Relaxed structures: Cmcm SrSn(010) on Cmcm Hf3AlN(010)

4 cells of SrSn(010) on 3 of Hf3AlN(010), with [001] along [001]; the film is strained by −1.8% and −2.5% in the plane and +1.1% along its normal. The learned potential PET-MAD placed the film on the substrate, for up to three pairs of terminations. DFT then relaxed up to 6 Å on each side of the interface, with the rest of the substrate held and the rest of the film rigid, and the same atoms of each slab alone.

The interface (18 Al, 54 Hf, 18 N, 16 Sn and 16 Sr atoms), relaxed in r2SCAN+rVV10:
122
Lattice="0 8.834 0 -9.8844 0 0 0 0 40.96" pbc="T T F"
Al -6.59 6.622 6.81
Al -3.295 6.622 6.81
Al -0.001 6.622 6.81
Al -8.241 2.212 7.056
Al -4.946 2.212 7.056
Al -1.651 2.212 7.056
Hf -8.24 4.839 8.334
Hf -4.945 4.839 8.334
Hf -1.65 4.839 8.334
Hf -8.24 8.41 8.33
Hf -4.945 8.41 8.33
Hf -1.651 8.41 8.33
Hf -6.591 2.208 9.332
Hf -3.296 2.208 9.332
Hf -0.002 2.208 9.332
N -6.593 4.433 9.768
N -3.298 4.433 9.768
N -0.003 4.433 9.768
N -6.591 8.813 9.763
N -3.296 8.813 9.763
N -0.002 8.813 9.763
Hf -6.589 6.625 10.303
Hf -3.294 6.625 10.303
Hf 0.001 6.625 10.303
Hf -8.239 0.361 11.243
Hf -4.944 0.361 11.243
Hf -1.649 0.361 11.243
Hf -8.238 4.058 11.245
Hf -4.943 4.058 11.245
Hf -1.649 4.058 11.245
Al -8.237 6.625 12.59
Al -4.942 6.625 12.59
Al -1.647 6.625 12.59
Al -6.59 2.208 12.66
Al -3.295 2.208 12.66
Al 0 2.208 12.66
Hf -6.59 4.789 14
Hf -3.295 4.789 14
Hf 0 4.789 14
Hf -6.59 8.462 14
Hf -3.295 8.462 14
Hf 0 8.462 14
Hf -8.237 2.208 14.964
Hf -4.942 2.208 14.964
Hf -1.647 2.208 14.964
N -8.237 0 15.456
N -4.942 0 15.456
N -1.647 0 15.456
N -8.237 4.417 15.456
N -4.942 4.417 15.456
N -1.647 4.417 15.456
Hf -8.237 6.625 15.949
Hf -4.942 6.625 15.949
Hf -1.647 6.625 15.949
Hf -6.59 0.372 16.912
Hf -3.295 0.372 16.912
Hf 0 0.372 16.912
Hf -6.59 4.045 16.912
Hf -3.295 4.045 16.912
Hf 0 4.045 16.912
Al -8.239 2.209 18.3
Al -4.94 2.209 18.3
Al -1.647 2.209 18.297
Al -6.59 6.626 18.256
Al -3.289 6.626 18.265
Al -0.005 6.626 18.265
Hf -8.23 4.793 19.663
Hf -4.949 4.793 19.663
Hf -1.647 4.777 19.669
Hf -8.23 8.458 19.664
Hf -4.949 8.458 19.663
Hf -1.647 8.475 19.669
Hf -6.59 2.209 20.575
Hf -3.292 2.209 20.584
Hf -0.003 2.209 20.584
N -6.59 0.02 21.148
N -3.283 0.037 21.133
N -0.012 0.037 21.134
N -6.59 4.398 21.148
N -3.282 4.381 21.133
N -0.012 4.381 21.133
Hf -3.294 6.626 21.557
Hf -0.001 6.626 21.558
Hf -6.59 6.626 21.671
Hf -8.243 0.394 22.503
Hf -4.936 0.394 22.503
Hf -8.243 4.024 22.503
Hf -4.936 4.024 22.503
Hf -1.647 0.425 22.561
Hf -1.647 3.994 22.562
Sr -9.129 6.627 24.826
Sr -4.046 6.627 24.826
Sn -6.588 0.029 25.117
Sn -6.588 4.392 25.117
Sr -9.108 2.21 25.217
Sr -4.067 2.21 25.216
Sn -1.645 0.058 25.569
Sn -1.645 4.362 25.569
Sn -6.587 6.627 27.11
Sn -1.645 6.627 27.433
Sn -6.588 2.21 27.469
Sn -1.645 2.21 27.631
Sr -8.976 4.461 28.198
Sr -4.199 4.461 28.198
Sr -8.976 8.793 28.198
Sr -4.199 8.793 28.198
Sr -6.588 2.209 30.921
Sr -1.646 2.209 30.921
Sr -6.588 6.626 30.921
Sr -1.646 6.626 30.921
Sn -9.06 0.002 31.656
Sn -4.118 0.002 31.656
Sn -9.06 4.419 31.656
Sn -4.118 4.419 31.656
Sn -9.059 2.213 33.611
Sn -4.116 2.213 33.611
Sn -9.059 6.63 33.611
Sn -4.116 6.63 33.611
Sr -6.584 0.003 34.167
Sr -1.642 0.003 34.167
Sr -6.584 4.42 34.167
Sr -1.642 4.42 34.167

The strained slab of Cmcm SrSn(010) alone (16 Sn and 16 Sr atoms), relaxed in r2SCAN+rVV10:
32
Lattice="0 8.834 0 -9.8844 0 0 0 0 22.4" pbc="T T F"
Sr -9.054 2.212 6.53
Sr -4.112 2.212 6.53
Sr -9.054 6.629 6.53
Sr -4.112 6.629 6.53
Sn -6.583 0.003 7.137
Sn -1.64 0.003 7.137
Sn -6.583 4.42 7.137
Sn -1.64 4.42 7.137
Sn -6.583 2.211 9.09
Sn -1.641 2.211 9.09
Sn -6.583 6.628 9.09
Sn -1.641 6.628 9.09
Sr -9.055 0.003 9.837
Sr -4.112 0.003 9.837
Sr -9.055 4.42 9.837
Sr -4.112 4.42 9.837
Sr -6.585 2.205 12.559
Sr -1.642 2.205 12.559
Sr -6.585 6.622 12.559
Sr -1.642 6.622 12.559
Sn -9.057 4.415 13.295
Sn -4.114 4.415 13.295
Sn -9.057 8.832 13.295
Sn -4.114 8.832 13.295
Sn -9.055 2.209 15.25
Sn -4.113 2.209 15.25
Sn -9.055 6.626 15.25
Sn -4.113 6.626 15.25
Sr -6.58 4.416 15.806
Sr -1.638 4.416 15.806
Sr -6.58 8.833 15.806
Sr -1.638 8.833 15.806

The interface (18 Al, 54 Hf, 18 N, 16 Sn and 16 Sr atoms), relaxed in r2SCAN+rVV10:
122
Lattice="0 8.834 0 -9.8844 0 0 0 0 40.32" pbc="T T F"
Hf -9.883 4.98 6.684
Hf -6.588 4.98 6.684
Hf -3.294 4.98 6.684
Hf -6.589 8.271 6.687
Hf -3.294 8.271 6.687
Hf 0.001 8.271 6.687
Hf -8.237 2.208 7.498
Hf -4.942 2.208 7.498
Hf -1.647 2.208 7.498
N -8.238 4.468 8.049
N -4.943 4.468 8.049
N -1.648 4.468 8.049
N -8.237 8.783 8.052
N -4.942 8.783 8.052
N -1.647 8.783 8.052
Hf -8.233 6.625 8.684
Hf -4.939 6.625 8.684
Hf -1.644 6.625 8.684
Hf -9.883 0.398 9.498
Hf -6.588 0.398 9.498
Hf -3.293 0.398 9.498
Hf -9.883 4.018 9.494
Hf -6.588 4.018 9.494
Hf -3.294 4.018 9.494
Al -8.235 2.21 10.933
Al -4.94 2.21 10.933
Al -1.645 2.21 10.933
Al -9.881 6.624 10.93
Al -6.586 6.624 10.93
Al -3.291 6.624 10.93
Hf -8.237 4.789 12.269
Hf -4.942 4.789 12.269
Hf -1.647 4.789 12.269
Hf -8.237 8.462 12.269
Hf -4.942 8.462 12.269
Hf -1.647 8.462 12.269
Hf -6.59 2.208 13.232
Hf -3.295 2.208 13.232
Hf 0 2.208 13.232
N -6.59 0 13.725
N -3.295 0 13.725
N 0 0 13.725
N -6.59 4.417 13.725
N -3.295 4.417 13.725
N 0 4.417 13.725
Hf -6.59 6.625 14.217
Hf -3.295 6.625 14.217
Hf 0 6.625 14.217
Hf -8.237 0.372 15.18
Hf -4.942 0.372 15.18
Hf -1.647 0.372 15.18
Hf -8.237 4.045 15.18
Hf -4.942 4.045 15.18
Hf -1.647 4.045 15.18
Al -8.237 6.625 16.521
Al -4.942 6.625 16.521
Al -1.647 6.625 16.521
Al -6.59 2.208 16.591
Al -3.295 2.208 16.591
Al 0 2.208 16.591
Hf -9.872 4.795 17.944
Hf -3.303 4.793 17.942
Hf -9.872 8.456 17.944
Hf -3.304 8.458 17.942
Hf -6.59 4.817 17.96
Hf -6.59 8.434 17.96
Hf -1.646 2.209 18.847
Hf -8.232 2.208 18.881
Hf -4.945 2.209 18.879
N -1.646 0.018 19.408
N -8.243 4.426 19.425
N -4.933 4.424 19.422
N -1.646 4.399 19.408
N -8.243 8.825 19.425
N -4.933 8.827 19.422
Hf -1.648 6.626 19.785
Hf -8.266 6.625 19.968
Hf -4.904 6.626 19.954
Hf -6.587 0.387 20.826
Hf -3.283 0.454 20.834
Hf -0.009 0.452 20.835
Hf -6.587 4.03 20.825
Hf -3.283 3.964 20.834
Hf -0.009 3.965 20.835
Al -3.063 6.627 22.137
Al -0.24 6.626 22.141
Al -8.085 2.208 22.28
Al -5.094 2.209 22.29
Al -6.554 6.625 22.322
Al -1.64 2.209 22.574
Sr -9.03 4.433 24.363
Sr -4.088 4.421 24.364
Sr -9.032 8.819 24.363
Sr -4.088 8.832 24.364
Sn -6.568 2.209 24.901
Sn -1.627 6.626 24.856
Sn -6.566 6.626 25.132
Sn -1.614 2.209 25.317
Sn -6.547 0.071 26.982
Sn -6.546 4.347 26.982
Sn -1.606 4.551 26.983
Sn -1.606 8.702 26.983
Sr -9.037 2.209 27.714
Sr -4.061 2.209 27.722
Sr -8.94 6.626 27.72
Sr -4.16 6.626 27.719
Sr -6.552 0 30.445
Sr -1.61 0 30.445
Sr -6.552 4.417 30.445
Sr -1.61 4.417 30.445
Sn -9.024 2.21 31.18
Sn -4.082 2.21 31.18
Sn -9.024 6.627 31.18
Sn -4.082 6.627 31.18
Sn -9.023 0.004 33.136
Sn -4.08 0.004 33.136
Sn -9.023 4.421 33.136
Sn -4.08 4.421 33.136
Sr -6.548 2.211 33.691
Sr -1.606 2.211 33.691
Sr -6.548 6.628 33.691
Sr -1.606 6.628 33.691

The interface (18 Al, 54 Hf, 18 N, 16 Sn and 16 Sr atoms), relaxed in r2SCAN+rVV10:
122
Lattice="0 8.834 0 -9.8844 0 0 0 0 43.2" pbc="T T F"
Al -9.883 6.626 7.311
Al -6.588 6.626 7.311
Al -3.293 6.626 7.311
Hf -8.241 4.839 8.848
Hf -4.946 4.839 8.848
Hf -1.651 4.839 8.848
Hf -8.24 8.414 8.848
Hf -4.945 8.414 8.848
Hf -1.65 8.414 8.848
Hf -6.593 2.208 9.837
Hf -3.298 2.208 9.837
Hf -0.003 2.208 9.837
N -6.592 4.44 10.294
N -3.297 4.44 10.294
N -0.003 4.44 10.294
N -6.592 8.807 10.297
N -3.297 8.807 10.297
N -0.002 8.807 10.297
Hf -6.589 6.624 10.807
Hf -3.294 6.624 10.807
Hf 0.001 6.624 10.807
Hf -8.238 0.366 11.747
Hf -4.943 0.366 11.747
Hf -1.649 0.366 11.747
Hf -8.238 4.05 11.744
Hf -4.943 4.05 11.744
Hf -1.648 4.05 11.744
Al -8.237 6.625 13.099
Al -4.942 6.625 13.099
Al -1.647 6.625 13.099
Al -6.59 2.208 13.169
Al -3.295 2.208 13.169
Al 0 2.208 13.169
Hf -6.59 4.789 14.51
Hf -3.295 4.789 14.51
Hf 0 4.789 14.51
Hf -6.59 8.462 14.51
Hf -3.295 8.462 14.51
Hf 0 8.462 14.51
Hf -8.237 2.208 15.473
Hf -4.942 2.208 15.473
Hf -1.647 2.208 15.473
N -8.237 0 15.966
N -4.942 0 15.966
N -1.647 0 15.966
N -8.237 4.417 15.966
N -4.942 4.417 15.966
N -1.647 4.417 15.966
Hf -8.237 6.625 16.458
Hf -4.942 6.625 16.458
Hf -1.647 6.625 16.458
Hf -6.59 0.372 17.421
Hf -3.295 0.372 17.421
Hf 0 0.372 17.421
Hf -6.59 4.045 17.421
Hf -3.295 4.045 17.421
Hf 0 4.045 17.421
Al -8.259 2.209 18.8
Al -4.921 2.209 18.8
Al -1.647 2.208 18.801
Al -9.879 6.625 18.762
Al -6.59 6.625 18.76
Al -3.301 6.625 18.762
Hf -8.231 4.803 20.173
Hf -4.949 4.803 20.173
Hf -1.648 4.807 20.167
Hf -8.231 8.448 20.172
Hf -4.949 8.448 20.173
Hf -1.648 8.444 20.167
Hf -6.59 2.208 21.039
Hf -3.266 2.208 21.088
Hf -0.03 2.208 21.089
N -9.88 4.431 21.628
N -3.3 4.431 21.627
N -9.88 8.82 21.627
N -3.3 8.82 21.627
N -6.59 0.009 21.651
N -6.59 4.408 21.651
Hf -9.828 6.625 22.151
Hf -6.59 6.625 22.178
Hf -3.353 6.625 22.151
Hf -1.649 0.347 23.04
Hf -8.239 0.529 23.019
Hf -4.941 0.53 23.019
Hf -8.239 3.887 23.02
Hf -4.941 3.886 23.019
Hf -1.648 4.069 23.041
Al -3.112 2.208 24.544
Al -0.185 2.208 24.542
Al -6.592 2.208 24.819
Sr -8.949 4.557 26.468
Sr -4.244 4.557 26.467
Sr -8.949 8.689 26.466
Sr -4.243 8.689 26.465
Sn -1.654 2.206 27.222
Sn -1.655 6.623 27.375
Sn -6.597 2.206 27.602
Sn -6.597 6.623 27.625
Sn -1.654 0.013 29.23
Sn -1.653 4.399 29.23
Sn -6.596 0.001 29.445
Sn -6.596 4.411 29.445
Sr -9.125 2.206 29.987
Sr -4.068 2.206 29.987
Sr -9.131 6.623 30.014
Sr -4.062 6.623 30.014
Sr -6.597 4.414 32.783
Sr -1.655 4.414 32.783
Sr -6.597 8.831 32.783
Sr -1.655 8.831 32.783
Sn -9.069 2.206 33.519
Sn -4.127 2.206 33.519
Sn -9.069 6.623 33.519
Sn -4.127 6.623 33.519
Sn -9.068 0.001 35.474
Sn -4.126 0.001 35.474
Sn -9.068 4.418 35.474
Sn -4.126 4.418 35.474
Sr -6.593 2.208 36.029
Sr -1.651 2.208 36.029
Sr -6.593 6.625 36.029
Sr -1.651 6.625 36.029
